Relaxed surfaces of ScMgCCl (P63mc)

Miller indices refer to the conventional cell with roughly a = 3.5 Å, c = 12.2 Å. A slab's termination, or an adsorbate's site, needn't be the most stable one. Unless it was free, the lattice is the bulk crystal's, which may come from another functional.

A (0001) slab (4 C, 4 Cl, 4 Mg and 4 Sc atoms), relaxed in r2SCAN with the first 4 atoms held:
16
Lattice="3.467 0 0 0 6.005 0 0 0 27.7993" pbc="T T F"
Cl 0 0 13.9
Cl 1.734 3.003 13.9
Sc 0 2.002 15.78
Sc 1.734 5.004 15.78
Cl 0 5.868 7.553
Sc 1.734 0.939 9.343
Sc 0 4.095 9.459
C 0 2.023 10.305
C 1.734 5.022 10.458
Mg 0 0.055 11.532
Mg 1.734 2.986 11.482
C 0 3.987 16.698
C 1.734 0.999 16.833
Mg 1.734 3.075 17.868
Mg 0 5.868 17.997
Cl 1.734 4.821 19.662

A (0001) slab (2 C, 2 Cl, 2 Mg and 2 Sc atoms), relaxed in r2SCAN with the first 3 atoms held:
8
Lattice="3.467 0 0 -1.7335 3.0025 0 0 0 25.3194" pbc="T T F"
C 0 2.002 10.359
Mg 0 0 11.42
Cl 0 0 13.9
Cl 0 0 7.531
Sc 1.734 1.001 9.201
Sc 0 2.002 15.728
C 1.734 1.001 16.785
Mg 0 0 17.833
